Relaxed surfaces of Mg6RhSn10SbO30 (Cm)

Miller indices refer to the conventional cell with roughly a = 10.3 Å, b = 11.8 Å, c = 10.2 Å, beta = 90.2°. A slab's termination, or an adsorbate's site, needn't be the most stable one. Unless it was free, the lattice is the bulk crystal's, which may come from another functional.

A (130) slab (18 Mg, 90 O, 3 Rh, 3 Sb and 30 Sn atoms), relaxed in r2SCAN with the first 48 atoms held:
144
Lattice="10.1656 0 0 0.0761 16.4996 0 0 0 24.0664" pbc="T T F"
O 5.732 2.938 10.917
O 9.524 2.944 10.914
O 9.517 8.43 10.901
O 5.779 8.478 10.853
O 9.543 13.943 10.934
O 5.804 14.01 10.937
O 2.559 2.215 11.194
O 2.582 7.652 11.2
O 2.607 13.165 11.233
Mg 7.63 1.815 11.348
Mg 7.677 12.803 11.349
Mg 7.651 7.306 11.355
Sn 0.735 1.318 11.539
Rh 4.502 1.367 11.52
Sn 0.711 6.789 11.543
Sn 4.456 12.278 11.546
Sn 4.43 6.784 11.561
Sn 0.737 12.294 11.555
O 9.017 0.522 11.845
O 6.282 5.97 11.808
O 9.017 5.989 11.84
O 6.271 0.473 11.864
O 6.307 11.508 11.907
O 9.043 11.501 11.871
O 3.923 4.988 12.226
O 1.222 10.484 12.223
O 1.255 16.008 12.235
O 4.011 16.037 12.223
O 1.197 4.998 12.26
O 3.948 10.499 12.255
Sn 5.763 4.179 12.543
Sn 9.531 9.692 12.544
Sb 5.774 15.241 12.53
Sn 9.561 15.226 12.535
Sn 9.505 4.195 12.552
Sn 5.789 9.686 12.561
Mg 2.579 3.645 12.702
Mg 2.615 14.721 12.73
Mg 2.604 9.183 12.801
O 7.601 14.408 12.85
O 7.63 3.327 12.89
O 7.655 8.821 12.874
O 4.503 2.542 13.213
O 0.653 2.567 13.189
O 4.528 8.021 13.16
O 0.679 8.056 13.161
O 0.7 13.57 13.172
O 4.542 13.623 13.151
O 5.717 1.361 7.234
O 9.54 1.35 7.244
O 9.538 6.845 7.282
O 5.753 6.926 7.305
O 5.817 12.304 7.286
O 9.585 12.368 7.259
O 2.552 0.62 7.553
O 2.574 6.12 7.572
O 2.611 11.661 7.63
Mg 7.63 0.372 7.738
Mg 7.651 5.87 7.766
Mg 7.67 11.391 7.777
Sn 0.671 5.39 7.949
Sn 4.439 5.389 7.927
Sn 0.762 10.936 7.91
Sn 0.75 16.393 7.924
Sn 4.514 16.396 7.929
O 6.257 4.461 7.977
O 9.054 9.975 7.978
Rh 4.555 10.856 8.013
O 6.352 15.455 7.996
O 8.994 4.471 8.102
O 9.07 15.478 8.063
O 6.339 9.962 8.274
O 1.19 3.55 8.487
O 3.981 8.983 8.491
O 1.213 9.077 8.536
O 1.245 14.562 8.536
O 3.994 14.568 8.5
O 3.923 3.577 8.553
Sn 5.828 13.683 8.745
Sn 5.747 2.67 8.804
Sn 9.514 2.676 8.802
Sb 5.752 8.207 8.837
Sn 9.54 8.238 8.79
Sn 9.563 13.696 8.811
Mg 2.641 13.221 8.97
Mg 2.579 2.245 9.112
Mg 2.553 7.77 9.063
O 7.631 1.866 9.215
O 7.588 7.403 9.197
O 7.697 12.873 9.254
O 0.704 1.126 9.526
O 4.45 1.081 9.546
O 0.73 6.629 9.532
O 4.496 6.627 9.535
O 4.497 12.141 9.499
O 0.704 12.126 9.558
O 5.836 15.416 14.519
O 9.426 4.379 14.583
O 5.823 4.475 14.577
O 5.767 9.919 14.576
O 9.518 9.873 14.565
O 9.494 15.357 14.553
O 2.558 3.645 14.901
O 2.614 9.198 14.863
O 2.623 14.618 14.869
Mg 7.636 3.232 15.012
Mg 7.674 8.784 15.039
Mg 7.682 14.217 15.033
Sn 0.67 2.816 15.289
Sn 4.418 2.788 15.269
Sn 0.771 8.335 15.272
Rh 4.548 8.38 15.253
Sn 0.736 13.781 15.273
Sn 4.474 13.772 15.307
O 8.997 1.949 15.629
O 6.259 1.963 15.612
O 6.285 7.475 15.575
O 9.052 7.476 15.604
O 6.301 12.912 15.569
O 9.062 12.931 15.6
O 1.185 1.028 15.997
O 1.227 6.536 15.988
O 3.969 6.608 15.996
O 1.257 12.015 16.028
Sn 9.508 0.092 16.145
O 3.915 1.062 16.135
Sn 9.537 5.643 16.147
Sb 5.724 5.679 16.118
O 3.96 12.034 16.141
Sn 5.744 0.11 16.173
Sn 5.782 11.063 16.234
Sn 9.583 11.088 16.178
Mg 2.58 5.176 16.284
Mg 2.634 10.569 16.349
Mg 2.621 16.124 16.319
O 7.558 4.992 16.547
O 7.688 15.884 16.543
O 7.695 10.384 16.551
O 0.621 4.177 16.84
O 4.504 4.228 16.794
O 0.711 15.148 16.813
O 4.535 15.147 16.817
O 0.697 9.639 16.859
O 4.548 9.566 16.928

A (010) slab (12 Mg, 60 O, 2 Rh, 2 Sb and 20 Sn atoms), relaxed in r2SCAN:
96
Lattice="10.1656 0 0 0.0507 10.2675 0 0 0 24.2618" pbc="T T F"
O 6.211 0.483 6.917
O 1.207 9.787 6.905
O 4.504 7.178 7.084
O 3.929 9.773 7.126
O 8.975 0.472 7.174
O 2.55 2.243 7.16
O 5.73 3.033 7.239
O 9.509 2.987 7.197
O 0.707 7.266 7.17
O 7.674 8.033 7.155
Sn 5.763 8.786 7.213
Sn 0.666 1.418 7.288
Sn 4.4 1.419 7.274
Mg 7.609 1.895 7.32
Mg 2.603 8.302 7.311
Sn 9.553 8.817 7.266
O 6.306 5.646 9.046
Sb 5.712 3.791 9.095
Sn 9.528 3.765 9.093
O 1.212 4.613 9.127
O 3.96 4.657 9.092
O 9.047 5.694 9.108
Sn 0.759 6.56 9.101
Rh 4.55 6.634 9.083
O 0.756 1.95 9.223
O 4.404 2.017 9.22
O 7.556 2.891 9.155
Mg 2.568 3.234 9.214
Mg 7.661 7.083 9.167
O 2.601 7.531 9.183
O 5.781 8.319 9.18
O 9.502 8.331 9.22
O 6.259 0.525 11.044
O 5.75 3.233 11.047
O 8.994 0.539 11.142
Mg 7.625 1.946 11.123
O 9.511 3.152 11.079
O 0.65 7.113 11.118
Mg 2.606 8.299 11.091
Sn 0.695 1.381 11.188
Sn 4.404 1.37 11.188
O 2.557 2.324 11.201
O 4.584 7.079 11.157
O 7.65 7.93 11.191
Sn 5.792 8.853 11.169
Sn 9.524 8.872 11.194
O 1.221 9.717 11.188
O 3.951 9.719 11.16
O 4.559 1.946 13.105
O 0.625 1.98 13.144
O 7.625 2.796 13.071
Sn 5.767 3.72 13.093
Sn 9.499 3.738 13.067
O 1.196 4.583 13.074
O 3.926 4.586 13.101
O 9.019 5.673 13.12
Sn 0.72 6.515 13.073
Sn 4.43 6.504 13.074
Mg 7.651 7.08 13.139
O 2.583 7.458 13.061
Mg 2.581 3.165 13.171
O 6.284 5.659 13.218
O 9.536 8.285 13.183
O 5.776 8.366 13.215
O 9.477 3.197 15.042
O 0.781 7.084 15.039
O 4.429 7.15 15.042
Mg 2.593 8.368 15.047
Mg 7.635 1.95 15.095
O 2.575 2.397 15.079
O 5.756 3.185 15.082
O 7.581 8.025 15.106
O 1.238 9.747 15.134
O 6.281 0.512 15.215
O 9.022 0.56 15.154
Sn 0.734 1.426 15.161
Rh 4.525 1.501 15.179
Sb 5.737 8.925 15.167
Sn 9.554 8.899 15.169
O 3.986 9.79 15.17
Mg 7.634 7.028 16.941
Mg 2.577 3.169 16.951
Sn 5.738 3.652 17.048
Sn 9.528 3.683 16.996
Sn 0.691 6.552 16.974
Sn 4.425 6.553 16.988
O 5.755 8.166 17.022
O 0.682 2.132 17.092
O 7.648 2.9 17.107
O 3.904 4.639 17.136
O 9 5.606 17.088
O 2.575 7.377 17.102
O 9.534 8.121 17.065
O 4.478 2.044 17.178
O 6.236 5.616 17.345
O 1.182 4.653 17.356

A (001) slab (12 Mg, 60 O, 2 Rh, 2 Sb and 20 Sn atoms), relaxed in r2SCAN with the first 48 atoms held:
96
Lattice="7.8353 0 0 -1.1078 7.7566 0 0 0 33.334" pbc="T T F"
O 4.497 2.2 12.259
O 1.542 4.763 12.259
O 6.365 7.338 12.284
O 2.782 0.223 12.746
O -0.172 2.785 12.746
Sn 0.896 1.033 12.761
Sn 5.777 3.643 12.757
O 4.663 5.376 12.778
Sn 2.789 6.234 12.757
Sn 3.94 1.542 14.115
O 2.055 2.369 14.075
Sn 0.969 4.119 14.115
O 6.926 4.952 14.079
O 3.923 7.557 14.079
Sn 5.8 6.687 14.163
O 0.341 0.393 14.617
O 5.222 2.98 14.609
O 2.212 5.591 14.609
O 3.317 0.841 15.981
Mg 1.24 1.43 15.984
O 0.363 3.403 15.981
Mg 6.094 4.096 15.998
O 5.164 5.954 15.983
Mg 3.193 6.612 15.998
O 5.186 2.991 17.336
O 2.228 5.556 17.336
O 0.312 0.359 17.373
Sn 3.947 1.527 17.834
Sn 0.953 4.123 17.834
O 2.005 2.311 17.916
O 6.945 4.952 17.929
Rh 5.753 6.633 17.93
O 3.921 7.575 17.929
Sb 0.865 0.998 19.14
O 2.7 0.17 19.173
O -0.213 2.697 19.173
Sn 5.753 3.637 19.18
O 4.647 5.357 19.152
Sn 2.787 6.21 19.18
O 4.45 2.201 19.689
O 1.549 4.717 19.689
O 6.375 7.35 19.704
O 1.444 1.665 20.972
Mg 3.565 1.094 21.052
Mg 0.579 3.684 21.052
O 6.363 4.313 21.051
Mg 5.429 6.259 21.056
O 3.37 6.909 21.051
O 5.175 3.01 7.121
O 2.248 5.549 7.121
O 0.293 0.337 7.204
O 2.076 2.394 7.737
Sn 4.027 1.608 7.826
Sn 1.023 4.214 7.826
O 7.02 5.052 7.875
Rh 5.819 6.709 7.917
O 4.009 7.664 7.875
Sb 0.936 1.079 8.873
Sn 5.803 3.711 8.941
Sn 2.853 6.269 8.941
O 2.776 0.255 8.979
O -0.14 2.784 8.979
O 4.684 5.401 9.072
O 4.537 2.302 9.624
O 1.637 4.817 9.624
O 6.444 7.429 9.585
O 1.471 1.696 10.782
Mg 3.599 1.125 10.904
Mg 0.605 3.721 10.904
O 6.413 4.341 10.891
Mg 5.442 6.274 10.904
O 3.391 6.962 10.891
O 4.464 2.15 22.455
O 1.497 4.723 22.455
O 6.337 7.307 22.455
O 2.734 0.163 22.902
Sn 0.867 0.999 22.91
O -0.225 2.73 22.902
Sn 5.737 3.596 22.902
O 4.614 5.32 22.92
Sn 2.748 6.188 22.902
O 2.046 2.359 24.164
O 6.906 4.943 24.168
O 3.917 7.535 24.168
Sn 3.908 1.499 24.301
Sn 0.931 4.08 24.301
Sn 5.774 6.657 24.301
O 0.311 0.359 24.84
O 5.182 2.946 24.835
O 2.184 5.546 24.835
Mg 1.357 1.565 25.927
Mg 6.218 4.151 25.929
Mg 3.23 6.743 25.929
O 3.235 0.725 26.054
O 0.26 3.305 26.054
O 5.106 5.887 26.056

A (20-3) slab (24 Mg, 120 O, 4 Rh, 4 Sb and 40 Sn atoms), relaxed in r2SCAN with the first 83 atoms held:
192
Lattice="11.8382 0 0 -5.9191 18.4119 0 0 0 25.4041" pbc="T T F"
O 3.963 7.473 10.55
O 7.875 7.473 10.55
O 5.919 17.866 10.647
O -2.001 17.955 10.691
O 2.001 17.955 10.691
Mg 0 5.545 10.914
Mg 3.943 5.552 10.924
Mg 7.896 5.552 10.924
Rh 0 18.364 10.959
O 0 11.528 11.057
O 3.931 11.538 11.059
O 7.907 11.538 11.059
Sn -3.938 18.387 11.091
Sn 3.938 18.387 11.091
Sn 0 9.329 11.176
Sn 3.942 9.356 11.199
Sn 7.896 9.356 11.199
Sn 5.919 12.063 11.305
Sn -1.967 12.06 11.361
Sn 1.967 12.06 11.361
Sn 1.963 3.035 11.502
Sb 5.919 2.96 11.501
Sn 9.875 3.035 11.502
O -1.955 9.84 11.533
O 1.955 9.84 11.533
O 5.919 9.851 11.502
Mg 5.919 15.827 11.614
Mg -1.92 15.885 11.635
Mg 1.92 15.885 11.635
O 0 3.498 11.843
O 3.991 3.46 11.792
O 7.847 3.46 11.792
O -1.992 13.939 12.012
O 1.992 13.939 12.012
O 5.919 13.928 11.995
O 0 16.539 12.087
O -3.964 16.588 12.122
O 3.964 16.588 12.122
O 5.919 1.28 12.507
O 1.958 1.3 12.565
O 9.881 1.3 12.565
O 0 6.002 12.839
O 3.999 5.98 12.842
O 7.839 5.98 12.842
O 0 8.988 13.295
O 3.938 9.107 13.279
O 7.9 9.107 13.279
O 5.919 11.743 13.348
O -1.956 11.754 13.384
O 1.956 11.754 13.384
O 5.919 3.735 13.481
O 2.001 3.823 13.525
O 9.837 3.823 13.525
Mg 5.919 9.825 13.748
Rh 0 4.232 13.794
Mg -1.976 9.832 13.758
Mg 1.976 9.832 13.758
Sn 3.938 4.256 13.925
Sn 7.901 4.256 13.925
O -1.988 15.819 13.893
O 1.988 15.819 13.893
O 5.919 15.809 13.892
Sn -1.977 13.636 14.034
Sn 1.977 13.636 14.034
Sn 5.919 13.609 14.01
Sn 0 16.343 14.14
Sn -3.952 16.34 14.196
Sn 3.952 16.34 14.196
Sb 0 7.241 14.335
Sn 3.956 7.315 14.336
Sn 7.882 7.315 14.336
O 0 14.132 14.336
Mg 5.919 1.695 14.448
O -3.964 14.121 14.367
O 3.964 14.121 14.367
Mg 1.92 1.754 14.47
Mg 9.918 1.754 14.47
O -1.928 7.741 14.626
O 1.928 7.741 14.626
O 5.919 7.778 14.677
O -3.927 18.22 14.847
O 0 18.208 14.83
O 3.927 18.22 14.847
O -1.947 15.816 7.123
O 1.947 15.816 7.123
O 5.919 15.775 7.234
O 1.994 3.315 7.432
O 5.919 3.283 7.436
O 9.844 3.315 7.432
O 0 0.539 7.754
O 3.954 0.639 7.789
O 7.884 0.639 7.789
Mg 2.048 1.413 8.025
Mg 5.919 1.363 7.994
Mg 9.79 1.413 8.025
O -2 7.106 8.015
O 2 7.106 8.015
O 5.919 7.123 8.017
O 0 13.452 7.98
O -3.969 13.552 8.054
O 3.969 13.552 8.054
Rh 5.919 14.135 8.263
Sn -1.961 14.196 8.254
Sn 1.961 14.196 8.254
Sn 1.98 4.915 8.403
Sn 5.919 4.892 8.382
Sn 9.858 4.915 8.403
Sn 0 7.687 8.494
Sn 3.954 7.688 8.548
Sn 7.884 7.688 8.548
Sn -1.968 17.226 8.574
Sn 1.968 17.226 8.574
Sb 5.919 17.226 8.592
O 0 5.524 8.65
O 3.971 5.524 8.692
O 7.867 5.524 8.692
Mg 0 11.698 8.924
Mg 3.957 11.738 8.935
Mg 7.882 11.738 8.935
O 0 9.655 9.057
O 3.931 9.655 9.07
O 7.907 9.655 9.07
O -3.993 17.533 9.06
O 0 17.518 9.122
O 3.993 17.533 9.06
O -1.976 12.245 9.301
O 1.976 12.245 9.301
O 5.919 12.202 9.285
O 5.919 15.427 9.653
O -1.992 15.46 9.749
O 1.992 15.46 9.749
O 5.919 1.732 10.003
O 1.926 1.753 10
O 9.912 1.753 10
O 5.919 4.732 10.484
O 1.983 4.864 10.471
O 9.855 4.864 10.471
O 0 7.469 10.498
O 0 2.399 14.883
O 3.961 2.431 14.934
O 7.877 2.431 14.934
O 0 5.526 15.342
O 3.999 5.544 15.409
O 7.839 5.544 15.409
O 5.919 10.3 15.609
O -1.947 10.23 15.663
O 1.947 10.23 15.663
O 5.919 13.341 16.084
O -2.012 13.408 16.131
O 2.012 13.408 16.131
O 0 8.109 16.231
O 3.928 8.154 16.296
O 7.91 8.154 16.296
O -3.973 16.03 16.333
O 0 16.029 16.296
O 3.973 16.03 16.333
Mg -3.976 13.99 16.459
Mg 0 14.021 16.457
Mg 3.976 13.99 16.459
Rh 5.919 8.425 16.599
O 5.919 1.735 16.75
O 1.975 1.756 16.733
O 9.863 1.756 16.733
Sn -3.956 18.016 16.843
Sn 0 17.995 16.833
Sn 3.956 18.016 16.843
Sn 0 2.418 16.917
Sn -1.97 8.48 16.858
Sn 1.97 8.48 16.858
Sn 3.947 2.364 16.997
Sn 7.891 2.364 16.997
Sn -1.933 11.521 17.135
Sn 1.933 11.521 17.135
Sb 5.919 11.453 17.104
O 3.939 0.144 17.368
O 7.899 0.144 17.368
O 0 0.155 17.351
Mg 0 5.857 17.354
Mg 3.841 5.886 17.354
Mg 7.998 5.886 17.354
O 5.919 6.756 17.446
O 4.059 12.178 17.429
O 7.78 12.178 17.429
O 0 12.273 17.427
O -1.942 6.657 17.621
O 1.942 6.657 17.621
O 3.952 3.986 17.942
O 7.886 3.986 17.942
O 0 3.976 17.952
O 5.919 9.79 18.111
O -1.948 9.93 18.289
O 1.948 9.93 18.289
